Relaxed structures from a DFT study of the reaction Si-H + CH3OH → Si-OCH3 + H2 of one molecule with one Si-H bond in hydrogenated amorphous silicon nitride (SiN:H) with 20% H (modelled as Si44N62H26)

They can include metastable forms, forms that only their symmetry keeps from distorting, and reference structures, such as a clean host or a free molecule. Many lattices were held, and may come from another functional. Learned potentials proposed many of the starting structures, and made any amorphous part.

A cell of the film after the reaction, with the volatile product taken out (1 C, 28 H, 62 N, 1 O and 44 Si atoms), relaxed in r2SCAN+rVV10:
136
Lattice="11.0568 -0.1076 -0.2274 -0.1073 10.9765 0.3192 -0.229 0.3193 11.3428" pbc="T T T"
H 9.439 8.435 0.089
O 10.359 10.283 0.262
H 8.359 9.798 0.404
Si 2.987 9.135 0.481
H 2.94 6.761 0.614
N 1.628 1.179 0.689
C 9.315 9.362 0.653
N 5.524 1.555 0.854
N 3.533 7.528 0.945
N 4.31 10.108 0.907
N 8.638 1.035 1.112
Si 4.689 3.028 1.065
N 6.045 4.144 1.114
N 8.838 4.073 1.167
H 10.817 7.755 1.336
H 1.264 4.49 1.387
N 0.729 3.634 1.539
Si 0.583 10.804 1.46
Si 6.976 1.041 1.644
N 1.721 9.51 1.61
H 9.323 9.204 1.724
Si 1.849 2.36 1.91
N 3.357 3.191 2.128
Si 10.303 3.957 2.054
Si 7.418 3.774 2.176
N 10.88 8.001 2.315
N 10.912 0.17 2.372
H 5.062 5.213 2.407
H 6.592 6.492 2.383
N 6.577 10.409 2.367
Si 4.929 10.044 2.549
Si 9.501 1.108 2.639
Si 3.909 7.193 2.645
H 7.312 9.796 2.697
N 7.03 2.192 2.932
N 10.635 5.38 2.919
N 4.288 5.559 2.988
Si 1.368 8.605 3.03
N 9.894 2.73 3.205
N 4.433 0.231 3.344
N 4.95 8.451 3.284
N 1.93 1.523 3.431
Si 10.155 6.951 3.378
N 2.412 7.324 3.398
Si 3.428 4.189 3.574
N 7.825 4.639 3.618
Si 7.227 6.226 3.687
N 8.555 7.34 3.777
Si 0.907 0.249 3.947
N 8.709 0.421 4.042
Si 3.469 1.406 4.15
Si 9.094 3.65 4.448
H 2.454 7.134 4.395
H 4.989 11.018 4.44
Si 7.341 1.482 4.522
N 1.944 4.522 4.479
N 1.265 9.557 4.461
N 4.221 3.002 4.608
Si 0.454 5.363 4.636
Si 5.622 8.288 4.918
N 6.113 6.643 5.008
N 0.229 7.055 5.042
H 1.882 3.727 5.123
N 10.283 4.488 5.389
Si 8.509 8.01 5.376
N 0.263 0.509 5.546
N 8.138 2.669 5.458
N 7.111 9.043 5.466
N 6.101 0.663 5.621
N 9.876 9.016 5.605
Si 9.591 10.726 5.642
N 3.091 0.673 5.67
Si 0.482 8.63 5.776
H 3.576 9.018 5.798
Si 4.669 3.737 6.15
N 4.54 8.871 6.108
H 3.753 4.88 6.209
N 8.383 6.551 6.355
N 6.236 4.401 6.527
Si 4.524 0.926 6.625
Si 6.696 6.092 6.576
Si 6.976 10.319 6.618
Si 9.622 5.4 6.706
Si 1.555 11.042 6.849
Si 7.525 3.34 6.907
N 8.563 10.902 6.987
N 1.387 9.224 7.237
N 4.406 2.494 7.343
N 8.706 4.32 7.66
H 0.766 5.7 7.723
N -0.144 6.14 7.836
Si 4.681 9.223 7.816
H 9.99 1.804 7.898
N 7.285 1.996 7.903
H 3.877 5.544 7.94
N 1.616 0.852 8.047
Si 8.734 1.018 7.957
N 6.177 6.815 8.1
N 6.353 9.75 8.098
N 3.971 10.745 8.162
H 9.269 3.783 8.316
H 0.717 1.123 8.437
N 3.661 8.054 8.609
Si 4.535 6.58 8.733
H 9.173 8.357 8.679
Si 1.978 8.588 8.857
Si 2.889 0.247 9.002
Si 4.062 2.895 9.011
H 2.95 3.859 9.06
N 9.02 7.446 9.119
Si 10.484 6.529 9.19
N 8.564 0.211 9.456
Si 6.775 2.276 9.515
Si 7.344 7.138 9.456
N 5.557 3.5 9.673
Si 6.915 10.245 9.696
N 0.872 7.555 9.765
N 3.57 1.477 9.959
N 6.173 0.633 10.064
N 2.303 9.794 10.16
N 8.169 2.894 10.295
N 10.125 5.221 10.284
N 6.769 8.604 10.327
N 7.354 5.646 10.371
N 4.63 6.049 10.358
H 10.398 1.887 10.621
Si 5.837 4.907 10.728
H 0.862 7.934 10.713
Si 9.022 1.406 10.798
Si 8.604 4.529 10.796
H -0.132 4.745 10.764
Si 4.765 0.781 11.018
H 1.83 1.643 11.119
H 4.426 6.772 11.059
H 3.728 3.677 11.181
H 6.762 8.47 11.339

A cell of the film after the reaction, with the volatile product taken out (1 C, 28 H, 62 N, 1 O and 44 Si atoms), relaxed in r2SCAN+rVV10:
136
Lattice="11.0568 -0.1076 -0.2274 -0.1073 10.9765 0.3192 -0.229 0.3193 11.3428" pbc="T T T"
Si 2.991 9.153 0.454
H 2.976 6.767 0.568
N 1.774 1.304 0.682
N 5.523 1.572 0.849
N 3.539 7.552 0.905
N 4.313 10.124 0.888
N 8.625 0.961 1.107
Si 4.7 3.055 1.068
N 8.847 4.074 1.141
N 6.054 4.168 1.101
H 1.269 4.572 1.391
Si 0.718 10.94 1.393
N 0.752 3.704 1.54
Si 6.965 1.028 1.643
N 1.764 9.593 1.606
Si 1.89 2.456 1.923
Si 10.309 4.004 2.029
N 3.39 3.265 2.146
H 10.094 8.964 2.108
Si 7.423 3.785 2.151
N 10.958 0.231 2.291
N 10.704 8.168 2.271
H 6.556 6.516 2.379
N 6.546 10.411 2.407
H 5.042 5.307 2.45
Si 9.518 1.125 2.606
Si 3.825 7.241 2.626
H 7.287 9.758 2.63
Si 4.889 10.069 2.551
N 7.043 2.201 2.911
N 10.632 5.454 2.863
N 4.25 5.634 3.017
Si 1.262 8.679 2.954
N 9.897 2.76 3.171
N 2.254 7.332 3.241
N 4.431 0.294 3.326
Si 10.114 7.014 3.315
N 4.859 8.484 3.302
N 1.934 1.591 3.433
Si 3.428 4.246 3.594
N 7.816 4.66 3.589
Si 7.204 6.245 3.675
N 8.517 7.371 3.754
Si 0.919 0.295 3.914
N 8.739 0.442 4.023
H 5.103 0.1 4.094
Si 3.47 1.455 4.15
H 2.236 7.096 4.229
Si 9.08 3.665 4.415
N 1.261 9.598 4.424
Si 7.353 1.489 4.502
N 1.927 4.575 4.468
N 4.217 3.049 4.618
Si 0.426 5.41 4.593
Si 5.603 8.31 4.914
N 6.098 6.665 5.003
N 0.209 7.09 4.999
H 1.853 3.785 5.119
N 10.266 4.513 5.333
N 8.135 2.685 5.437
Si 8.503 8.034 5.353
N 0.272 0.532 5.523
N 7.103 9.063 5.464
N 6.113 0.679 5.614
N 9.873 9.039 5.594
Si 9.603 10.75 5.634
N 3.1 0.7 5.659
Si 0.481 8.655 5.737
H 3.574 9.034 5.824
N 4.547 8.902 6.115
Si 4.67 3.767 6.158
H 3.748 4.905 6.229
N 8.384 6.568 6.321
N 6.241 4.424 6.524
Si 4.532 0.946 6.615
Si 6.703 6.116 6.566
Si 6.987 10.338 6.621
Si 9.618 5.412 6.662
Si 1.564 11.055 6.826
Si 7.529 3.353 6.891
N 8.578 10.925 6.987
N 1.397 9.228 7.211
N 4.415 2.512 7.339
N 8.718 4.329 7.629
H 0.793 5.721 7.611
N -0.126 6.123 7.767
Si 4.708 9.252 7.817
H 10.001 1.816 7.923
N 7.294 2.011 7.897
H 3.912 5.565 7.944
N 1.618 0.857 8.028
Si 8.74 1.036 7.968
N 6.211 6.838 8.1
N 6.376 9.772 8.113
N 3.981 10.765 8.151
H 9.3 3.798 8.273
H 0.726 1.157 8.411
H 9.198 8.208 8.452
N 3.707 8.078 8.606
Si 4.572 6.601 8.732
Si 2.015 8.567 8.82
Si 2.889 0.254 8.985
Si 4.062 2.912 9.004
N 9.069 7.376 9.033
H 2.951 3.878 9.052
Si 10.542 6.47 9.139
Si 7.401 7.135 9.442
N 8.568 0.243 9.482
Si 6.77 2.286 9.508
N 5.557 3.515 9.668
N 0.997 7.412 9.677
H 10.474 9.561 9.731
Si 6.941 10.26 9.719
N 3.57 1.488 9.942
N 6.171 0.645 10.059
N 2.299 9.789 10.131
N 10.157 5.178 10.24
N 8.155 2.895 10.3
N 6.895 8.619 10.348
N 7.38 5.648 10.355
N 4.66 6.074 10.356
Si 5.858 4.922 10.719
H 1.135 7.595 10.67
Si 9.006 1.416 10.815
H 10.365 1.975 10.751
Si 8.624 4.525 10.77
H -0.109 4.706 10.758
C 10.259 9.447 10.793
H 9.24 9.101 10.931
Si 4.763 0.801 11.01
H 1.974 1.784 11.113
H 4.475 6.803 11.056
H 3.723 3.678 11.186
H 6.942 8.486 11.361
O 10.404 10.721 11.422
H -0.123 8.845 11.489

A cell of the film after the gas was taken out (26 H, 62 N and 44 Si atoms), relaxed in r2SCAN+rVV10:
132
Lattice="11.0568 -0.1076 -0.2274 -0.1073 10.9765 0.3192 -0.229 0.3193 11.3428" pbc="T T T"
Si 3.044 9.154 0.4
H 2.952 6.804 0.536
N 1.825 1.287 0.602
N 5.561 1.574 0.814
N 3.585 7.548 0.849
N 4.369 10.12 0.843
Si 4.737 3.057 1.027
N 8.635 0.957 1.085
N 8.882 4.069 1.113
N 6.094 4.166 1.068
H 1.288 4.527 1.277
Si 0.733 10.917 1.26
N 0.774 3.67 1.488
N 1.802 9.582 1.529
Si 6.98 1.024 1.635
Si 1.927 2.429 1.857
H 10.136 8.872 1.883
Si 10.35 3.988 1.995
N 3.417 3.263 2.091
Si 7.461 3.783 2.126
N 10.986 0.218 2.19
N 10.75 8.11 2.153
H 5.095 5.302 2.423
H 6.605 6.504 2.352
N 6.583 10.403 2.391
Si 4.927 10.052 2.513
Si 9.56 1.115 2.567
Si 3.867 7.232 2.572
H 7.331 9.749 2.581
N 10.666 5.431 2.836
N 7.075 2.2 2.892
Si 1.293 8.658 2.86
N 4.294 5.627 2.976
N 9.94 2.747 3.137
N 2.29 7.318 3.171
N 4.478 0.288 3.279
Si 10.157 7.004 3.255
N 4.899 8.469 3.268
N 1.975 1.568 3.365
Si 3.462 4.242 3.544
N 7.864 4.652 3.566
Si 7.255 6.238 3.648
N 8.568 7.364 3.723
Si 0.953 0.27 3.822
H 5.149 0.096 4.048
N 8.786 0.432 3.987
Si 3.509 1.45 4.096
H 2.266 7.095 4.161
N 1.285 9.579 4.334
Si 9.137 3.662 4.39
N 1.97 4.572 4.43
Si 7.408 1.482 4.475
N 4.26 3.045 4.564
Si 0.47 5.408 4.558
N 0.253 7.093 4.94
Si 5.653 8.301 4.883
N 6.152 6.655 4.977
H 1.904 3.788 5.089
N 10.323 4.514 5.316
Si 8.557 8.026 5.326
N 0.325 0.523 5.446
N 8.2 2.672 5.409
N 7.155 9.053 5.441
N 9.924 9.035 5.55
N 3.157 0.699 5.607
N 6.174 0.671 5.584
Si 9.656 10.743 5.595
Si 0.53 8.659 5.673
H 3.623 9.011 5.806
Si 4.734 3.762 6.104
N 4.6 8.892 6.087
H 3.822 4.907 6.177
N 8.439 6.564 6.305
N 6.309 4.409 6.495
Si 6.756 6.109 6.542
Si 4.59 0.941 6.564
Si 9.679 5.414 6.649
Si 7.046 10.328 6.601
Si 1.615 11.062 6.759
Si 7.599 3.336 6.865
N 8.644 10.914 6.966
N 1.452 9.246 7.142
N 4.479 2.509 7.288
N 8.78 4.32 7.608
H 0.831 5.701 7.654
N -0.078 6.142 7.775
Si 4.756 9.245 7.79
H 10.079 1.787 7.932
N 7.38 1.988 7.879
H 3.941 5.572 7.896
N 1.68 0.874 7.961
Si 8.823 0.998 7.968
N 6.242 6.841 8.072
N 6.433 9.765 8.096
N 4.046 10.769 8.105
H 9.36 3.797 8.259
H 0.781 1.132 8.359
N 3.723 8.079 8.571
Si 4.596 6.604 8.696
H 9.25 8.378 8.664
Si 2.03 8.612 8.784
Si 2.95 0.271 8.925
Si 4.122 2.915 8.95
H 3.008 3.876 8.998
Si 10.552 6.54 9.13
N 9.089 7.447 9.057
Si 7.424 7.16 9.423
N 8.674 0.19 9.502
Si 6.818 2.3 9.464
N 5.612 3.524 9.623
N 0.921 7.592 9.7
Si 7.002 10.248 9.709
N 3.641 1.493 9.89
N 6.25 0.658 10.034
N 2.352 9.826 10.082
N 10.186 5.217 10.214
N 8.213 2.918 10.256
N 7.413 5.662 10.325
N 4.687 6.07 10.317
N 6.91 8.624 10.344
H 0.856 8.013 10.629
Si 8.666 4.559 10.748
H -0.075 4.736 10.689
Si 5.893 4.932 10.686
Si 8.969 1.446 10.803
H 10.397 1.783 10.794
Si 4.821 0.801 10.969
H 4.462 6.786 11.021
H 2.085 1.754 11.059
H 3.776 3.679 11.136
H 10.627 10.662 11.336
H 7.028 8.491 11.35

A cell of the film with the gas or its products, at a minimum along the reaction's path (1 C, 30 H, 62 N, 1 O and 44 Si atoms), relaxed in r2SCAN+rVV10:
138
Lattice="11.0636 -0.2972 -0.3035 -0.2843 11.68 0.162 -0.305 0.1654 11.3436" pbc="T T T"
N 9.269 1.001 0.245
Si 2.847 8.161 0.445
N 4.528 8.786 0.464
N 6.228 4.81 0.674
N 0.96 0.467 0.789
N 1.318 5.303 0.801
N 6.392 0.182 0.898
Si 4.789 1.061 1.002
N 10.314 3.504 1.078
Si 0.885 3.689 1.072
Si 1.658 10.764 1.094
Si 6.685 3.166 1.212
H 9.85 4.397 1.177
H 5.477 5.203 1.247
Si 10.439 8.192 1.306
H 9.088 8.732 1.508
Si 9.512 2.108 1.554
N 3.264 11.567 1.56
H 6.995 9.188 1.73
H 8.913 10.644 1.915
N 2.275 7.523 2.049
N 5.422 2.346 2.14
N 0.489 9.747 2.082
N 1.871 2.781 2.196
N 8.095 2.822 2.211
Si 1.072 6.247 2.231
N 10.563 6.707 2.171
Si 4.871 8.824 2.189
Si 1.125 1.226 2.379
N 6.386 9.481 2.51
H 7.651 5.457 2.586
Si 6.726 11.177 2.564
N 8.389 11.193 2.595
N 10.625 1.295 2.658
H 4.898 7.416 2.674
Si 3.199 11.261 3.243
H 3.691 4.355 3.289
H 7.768 8.286 3.342
N 3.651 9.552 3.296
N 8.306 5.294 3.356
Si 2.34 3.782 3.517
Si 9.433 6.571 3.523
Si 9.753 0.172 3.573
N 1.206 5.119 3.587
Si 2.554 8.236 3.641
N 1.522 11.621 3.572
Si 0.526 10.21 3.725
Si 5.761 1.805 3.784
Si 8.398 3.623 3.789
N 6.681 0.32 3.872
N 4.208 0.814 3.932
N 8.619 8.03 3.855
N 10.222 10.417 4.239
H 3.183 7.21 4.498
N 1.168 8.826 4.526
N 7.134 2.876 4.674
N 9.957 3.536 4.663
N 10.481 6.297 4.848
Si 9.067 9.297 4.906
N 9.148 0.87 5.019
N 2.299 2.817 4.951
Si 0.153 5.077 5.009
H 6.344 6.892 5.118
Si 3.497 1.595 5.215
H 4.779 8.694 5.173
Si 7.62 0.056 5.326
H 4.782 3.544 5.358
N 4.948 2.54 5.457
N 7.697 10.074 5.538
H 6.855 9.475 5.608
Si 9.906 2.221 5.825
Si 0.235 7.979 5.753
C 5.737 7.16 5.991
O 5.338 8.542 5.953
H 4.861 6.507 6.064
N 10.061 8.658 6.145
Si 6.541 2.424 6.25
N 1.191 4.907 6.391
Si 1.763 3.313 6.526
H -0.17 11.603 6.546
N 3.212 0.692 6.632
N 6.788 0.703 6.739
H 2.517 11.441 6.776
H 8.952 2.53 6.924
H 6.339 7.037 6.896
H 1.746 10.058 6.933
N 0.395 2.353 6.953
N 1.308 7.573 6.979
H 6.718 3.38 7.346
N -0.328 11.492 7.547
N 3.191 3.239 7.552
Si 1.488 6.041 7.646
Si 10.079 9.63 7.567
H 7.782 9.258 7.736
Si 1.63 8.964 7.91
Si 3.449 1.563 8.07
N 3.191 6.039 8.124
H 4.769 9.731 8.246
Si 0.471 1.205 8.26
N 8.536 9.576 8.338
Si 6.247 0.12 8.411
N 5.082 1.44 8.735
Si 3.612 4.485 8.675
N 3.105 8.778 8.716
H 9.434 1.109 8.825
N 0.24 9.247 8.877
N 5.375 10.145 8.96
N 2.046 1.391 9.105
N 0.6 5.819 9.133
N 10.388 1.169 9.196
H -0.287 6.318 9.168
N 5.192 4.308 9.341
Si 3.579 7.235 9.305
H 3.139 9.521 9.423
N 7.519 0.091 9.621
N 5.222 7.211 9.868
Si 8.149 10.22 9.868
Si 5.254 2.674 9.993
N 2.586 4.266 10.018
H 7.371 5.709 9.968
H 0.072 3.053 10.293
Si 5.941 5.594 10.319
Si 2.297 2.595 10.403
Si 5.469 8.94 10.397
Si 1.626 5.608 10.541
Si -0.038 9.485 10.51
N 9.762 10.424 10.545
N 2.567 7.029 10.689
Si 10.338 0.434 10.784
H 10.493 6.905 10.824
N 7.111 9.196 10.847
N 3.894 2.184 11.022
N 6.645 2.569 10.971
N 0.75 2.927 11.05
N 10.296 7.881 11.006
Si 7.32 0.967 11.113
H 7.609 8.378 11.203
N 1.573 9.741 11.221

A cell of the film with the gas or its products, at a minimum along the reaction's path (1 C, 30 H, 62 N, 1 O and 44 Si atoms), relaxed in r2SCAN+rVV10:
138
Lattice="11.0636 -0.2972 -0.3035 -0.2843 11.68 0.162 -0.305 0.1654 11.3436" pbc="T T T"
N 9.261 1.022 0.249
Si 2.843 8.193 0.461
N 4.524 8.821 0.468
N 6.234 4.845 0.678
N 0.945 0.498 0.793
N 1.314 5.336 0.815
N 6.381 0.216 0.899
Si 4.781 1.104 1.007
N 10.306 3.528 1.07
Si 0.88 3.72 1.08
Si 1.653 10.801 1.098
Si 6.684 3.199 1.216
H 9.844 4.42 1.188
H 5.49 5.243 1.258
Si 10.435 8.223 1.312
N 3.535 -0.063 1.397
H 9.081 8.757 1.515
Si 9.506 2.133 1.555
H 6.997 9.212 1.768
H 8.897 10.675 1.918
N 5.419 2.384 2.143
N 2.278 7.555 2.063
N 0.481 9.778 2.081
N 1.859 2.811 2.206
N 8.092 2.845 2.214
Si 1.077 6.282 2.246
N 10.565 6.742 2.179
Si 4.859 8.864 2.2
Si 1.114 1.258 2.385
N 6.374 9.521 2.529
H 7.666 5.473 2.575
Si 6.712 11.219 2.566
N 8.375 11.224 2.6
N 10.612 1.322 2.666
H 4.888 7.454 2.672
Si 3.19 11.303 3.243
H 3.687 4.38 3.266
N 8.322 5.31 3.344
H 7.754 8.286 3.347
N 3.631 9.6 3.276
Si 2.345 3.817 3.521
Si 9.436 6.593 3.524
Si 9.744 0.195 3.577
N 1.203 5.151 3.597
N 1.511 11.652 3.573
Si 2.571 8.271 3.661
Si 0.523 10.237 3.725
Si 5.747 1.852 3.795
Si 8.402 3.642 3.792
N 6.667 0.359 3.876
N 4.195 0.858 3.93
N 8.603 8.042 3.867
N 10.211 10.435 4.232
H 3.2 7.249 4.518
N 1.167 8.857 4.532
N 7.146 2.9 4.682
N 9.958 3.556 4.672
N 10.476 6.324 4.856
Si 9.059 9.316 4.901
N 9.147 0.877 5.038
N 2.293 2.853 4.958
Si 0.151 5.103 5.016
Si 3.504 1.644 5.222
Si 7.602 0.092 5.326
H 6.782 5.997 5.282
H 5.635 7.355 5.26
H 6.821 9.523 5.305
H 4.815 3.614 5.412
N 4.951 2.586 5.45
N 7.651 10.083 5.506
Si 9.902 2.243 5.834
O 4.875 5.491 5.822
C 5.938 6.447 5.805
Si 0.231 8.01 5.752
N 10.051 8.693 6.148
Si 6.533 2.464 6.253
N 1.183 4.936 6.403
H 4.179 5.841 6.41
Si 1.76 3.341 6.532
N 3.214 0.73 6.635
H -0.164 11.637 6.557
N 6.783 0.731 6.743
H 6.244 6.719 6.826
H 2.495 11.491 6.771
H 8.952 2.55 6.935
H 1.741 10.084 6.938
N 0.393 2.38 6.961
N 1.298 7.601 6.984
H 6.724 3.405 7.358
N 3.184 3.271 7.563
Si 10.079 9.661 7.573
N -0.319 11.519 7.558
Si 1.467 6.068 7.657
H 7.782 9.299 7.716
Si 1.618 8.992 7.914
Si 3.447 1.596 8.076
N 3.189 6.076 8.117
Si 0.473 1.236 8.271
N 8.528 9.622 8.326
H 4.662 9.828 8.316
Si 6.243 0.161 8.414
N 5.08 1.478 8.739
Si 3.616 4.515 8.679
N 3.095 8.81 8.723
H 9.434 1.166 8.836
N 0.232 9.268 8.884
N 5.353 10.193 8.974
N 2.046 1.423 9.114
N 0.593 5.851 9.147
N 10.388 1.202 9.207
H -0.293 6.352 9.183
N 5.195 4.345 9.345
Si 3.572 7.267 9.319
H 3.085 9.529 9.459
N 7.517 0.124 9.62
N 5.214 7.245 9.873
Si 8.142 10.254 9.863
Si 5.256 2.711 9.996
N 2.591 4.311 10.021
H 7.37 5.754 9.969
H 0.059 3.037 10.309
Si 5.942 5.63 10.323
Si 2.3 2.636 10.405
Si 5.458 8.979 10.407
Si -0.042 9.511 10.518
N 9.756 10.449 10.541
Si 1.619 5.637 10.556
N 2.556 7.064 10.695
Si 10.326 0.453 10.79
H 10.494 6.932 10.838
N 7.105 9.229 10.839
N 3.895 2.228 11.024
N 6.646 2.602 10.973
N 10.288 7.908 11.011
Si 7.313 0.997 11.116
N 0.76 2.972 11.053
H 7.602 8.411 11.194
N 1.569 9.773 11.225

A cell of the film with the gas or its products, at a minimum along the reaction's path (1 C, 30 H, 62 N, 1 O and 44 Si atoms), relaxed in r2SCAN+rVV10:
138
Lattice="11.0636 -0.2972 -0.3035 -0.2843 11.68 0.162 -0.305 0.1654 11.3436" pbc="T T T"
N 9.399 0.842 0.256
N 4.627 8.669 0.447
Si 2.931 8.036 0.487
N 1.039 0.346 0.723
N 6.381 4.691 0.691
N 6.564 0.068 0.876
N 1.482 5.147 0.858
Si 4.969 0.952 0.965
N 10.455 3.333 1.033
Si 1.035 3.545 1.076
Si 6.848 3.05 1.219
H 10.009 4.233 1.173
H 5.602 5.055 1.248
Si 10.392 7.873 1.218
Si 1.657 10.62 1.24
H 8.965 8.217 1.363
N 3.459 11.506 1.489
Si 9.649 1.958 1.555
H 7.156 9.025 1.765
H 9.052 10.495 1.923
N 0.28 9.523 1.992
N 5.58 2.22 2.138
N 2.364 7.386 2.067
Si 5.004 8.677 2.15
N 1.994 2.629 2.222
N 8.255 2.696 2.223
N 10.628 6.46 2.159
Si 1.227 1.087 2.289
Si 1.178 6.099 2.252
N 6.509 9.349 2.498
Si 6.858 11.043 2.538
H 5.044 7.264 2.62
N 8.521 11.034 2.608
N 10.764 1.137 2.663
H 7.698 5.338 2.714
Si 3.373 11.121 3.125
H 3.806 4.23 3.242
N 3.758 9.407 3.177
N 1.627 11.248 3.168
H 7.923 8.145 3.339
N 8.39 5.154 3.446
Si 2.464 3.664 3.522
Si 9.892 0.013 3.576
N 1.33 4.989 3.62
Si 9.547 6.407 3.556
Si 2.704 8.083 3.627
Si 0.537 9.923 3.607
Si 5.876 1.666 3.775
Si 8.536 3.475 3.81
N 6.774 0.167 3.86
N 4.247 0.667 3.937
N 8.773 7.897 3.855
N 10.371 10.264 4.24
H 3.366 7.091 4.498
N 1.266 8.624 4.46
N 7.291 2.696 4.675
N 10.099 3.391 4.684
N 10.604 6.165 4.88
Si 9.209 9.157 4.917
N 9.292 0.706 5.03
N 2.457 2.756 4.984
Si 0.285 4.949 5.043
H 1.327 0.172 5.124
Si 3.63 1.507 5.232
Si 7.736 -0.075 5.309
H 1.245 0.898 5.254
H 4.954 3.429 5.296
H 6.967 9.353 5.282
H 3.487 10.118 5.278
N 5.097 2.423 5.415
N 7.79 9.919 5.496
Si 10.051 2.074 5.84
Si 0.373 7.849 5.773
H 3.604 8.565 6.139
Si 6.677 2.288 6.243
N 10.204 8.549 6.166
C 3.459 9.643 6.245
N 1.304 4.805 6.438
Si 1.926 3.232 6.566
H -0.046 11.504 6.61
N 6.908 0.566 6.723
N 3.354 0.686 6.676
O 2.188 9.951 6.848
H 4.28 10.069 6.82
H 9.094 2.362 6.942
H 2.506 11.507 6.89
N 0.548 2.255 6.983
N 1.434 7.459 7.022
H 6.859 3.254 7.327
N 3.356 3.206 7.588
Si 10.22 9.524 7.591
N -0.219 11.405 7.608
Si 1.615 5.927 7.696
H 7.933 9.057 7.703
Si 1.78 8.82 7.983
Si 3.624 1.533 8.094
N 3.323 5.972 8.167
Si 0.64 1.114 8.297
N 8.653 9.437 8.308
Si 6.376 0.031 8.415
H 4.64 9.787 8.473
N 5.27 1.394 8.713
Si 3.801 4.431 8.715
H 9.595 1.133 8.833
N 3.204 8.67 8.88
N 0.407 9.191 8.898
N 5.435 10.101 9.029
N 2.221 1.324 9.122
H -0.136 5.153 9.11
N 10.539 1.105 9.229
N 0.741 5.664 9.18
N 5.409 4.24 9.324
Si 3.703 7.115 9.394
N 7.676 -0.007 9.585
H 3.078 9.339 9.655
Si 8.255 10.098 9.827
N 5.353 7.101 9.913
Si 5.459 2.61 9.982
H 7.548 5.669 10.034
N 2.858 4.195 10.11
Si 6.112 5.514 10.346
Si 2.515 2.52 10.418
H 0.209 2.651 10.37
Si 5.559 8.854 10.41
H 10.356 6.792 10.461
Si 0.09 9.356 10.544
N 9.864 10.287 10.487
Si 1.773 5.448 10.597
N 2.655 6.901 10.733
Si 10.419 0.262 10.758
N 7.209 9.105 10.81
N 10.468 7.676 10.941
N 4.114 2.1 10.999
N 6.838 2.47 10.972
N 0.978 2.875 11.023
Si 7.467 0.848 11.094
H 7.694 8.295 11.194
N 1.659 9.624 11.331

A cell of the film after the reaction, with the volatile product taken out (1 C, 28 H, 62 N, 1 O and 44 Si atoms), relaxed in r2SCAN+rVV10:
136
Lattice="11.0636 -0.2972 -0.3035 -0.2843 11.68 0.162 -0.305 0.1654 11.3436" pbc="T T T"
N 9.388 0.83 0.252
Si 2.957 8.013 0.469
N 4.641 8.654 0.456
N 6.374 4.671 0.676
N 1.066 0.35 0.774
N 1.435 5.155 0.83
N 6.52 0.039 0.887
Si 4.929 0.934 0.982
N 10.421 3.334 1.015
Si 1.002 3.543 1.06
Si 1.772 10.644 1.089
Si 6.826 3.029 1.207
H 9.97 4.23 1.154
H 5.604 5.048 1.235
Si 10.551 8.039 1.279
Si 9.629 1.954 1.548
H 9.194 8.571 1.47
N 3.375 11.48 1.527
H 7.133 9.021 1.777
H 9.032 10.487 1.929
N 2.377 7.379 2.049
N 5.558 2.209 2.128
N 0.582 9.616 2.055
N 1.975 2.649 2.204
N 8.227 2.678 2.214
Si 1.175 6.111 2.238
N 10.666 6.566 2.163
Si 4.981 8.692 2.172
Si 1.235 1.095 2.374
N 6.495 9.344 2.52
H 7.783 5.31 2.587
Si 6.844 11.038 2.554
N 8.506 11.042 2.604
N 10.737 1.157 2.663
H 5.003 7.286 2.658
H 3.789 4.246 3.248
N 3.728 9.435 3.192
Si 3.312 11.152 3.199
N 8.435 5.148 3.36
H 7.877 8.127 3.353
Si 2.444 3.673 3.506
Si 9.554 6.432 3.527
N 1.635 11.477 3.538
Si 9.874 0.027 3.576
N 1.305 4.995 3.598
Si 2.681 8.099 3.619
Si 0.643 10.057 3.704
Si 5.88 1.672 3.775
Si 8.526 3.479 3.793
N 6.789 0.176 3.865
N 4.313 0.696 3.921
N 8.737 7.889 3.856
N 10.35 10.275 4.231
H 3.339 7.094 4.478
N 1.275 8.66 4.488
N 7.268 2.719 4.67
N 10.079 3.396 4.679
N 2.417 2.73 4.947
N 10.597 6.171 4.86
Si 9.198 9.155 4.896
N 9.273 0.714 5.032
Si 0.267 4.949 5.027
Si 3.608 1.507 5.197
Si 7.731 -0.079 5.316
H 4.93 3.438 5.331
H 6.963 9.347 5.304
H 3.534 10.096 5.292
N 5.073 2.43 5.435
N 7.787 9.916 5.503
Si 10.034 2.078 5.836
Si 0.37 7.849 5.759
N 10.194 8.542 6.143
Si 6.658 2.287 6.242
H 3.663 8.558 6.168
C 3.5 9.635 6.265
N 1.298 4.789 6.412
Si 1.899 3.204 6.537
N 3.275 0.682 6.626
H -0.007 11.494 6.552
N 6.897 0.559 6.727
O 2.219 9.928 6.849
H 4.306 10.082 6.844
H 2.445 11.488 6.825
H 9.076 2.37 6.937
N 0.524 2.243 6.969
N 1.429 7.44 7.004
H 6.852 3.242 7.335
N -0.192 11.39 7.55
N 3.326 3.178 7.57
Si 10.223 9.523 7.554
Si 1.613 5.908 7.673
H 7.939 9.099 7.705
Si 1.787 8.794 7.966
Si 3.589 1.499 8.059
N 3.319 5.94 8.158
Si 0.623 1.094 8.272
N 8.672 9.459 8.31
Si 6.366 0.001 8.417
H 4.649 9.737 8.487
N 5.231 1.348 8.702
Si 3.78 4.393 8.7
H 9.581 1.052 8.848
N 3.204 8.631 8.87
N 0.4 9.177 8.861
N 5.445 10.062 9.036
N 2.197 1.296 9.107
H -0.216 5.364 9.13
N 10.535 1.047 9.223
N 0.754 5.663 9.165
N 5.382 4.195 9.32
Si 3.711 7.083 9.382
N 7.661 -0.038 9.6
H 3.071 9.299 9.645
Si 8.273 10.083 9.845
N 5.361 7.073 9.905
Si 5.422 2.563 9.976
H 7.54 5.607 10.002
N 2.837 4.162 10.098
H 0.176 2.675 10.339
Si 6.105 5.473 10.328
Si 2.478 2.492 10.405
Si 5.582 8.819 10.416
Si 0.098 9.35 10.501
N 9.885 10.274 10.524
Si 1.771 5.429 10.582
N 2.684 6.864 10.738
Si 10.44 0.258 10.79
N 7.238 9.064 10.824
N 4.072 2.051 10.999
N 6.804 2.433 10.965
N 0.939 2.864 11.006
H -0.459 7.068 11.027
N 10.442 7.737 10.98
Si 7.446 0.82 11.104
H 7.736 8.242 11.166
N 1.701 9.61 11.225
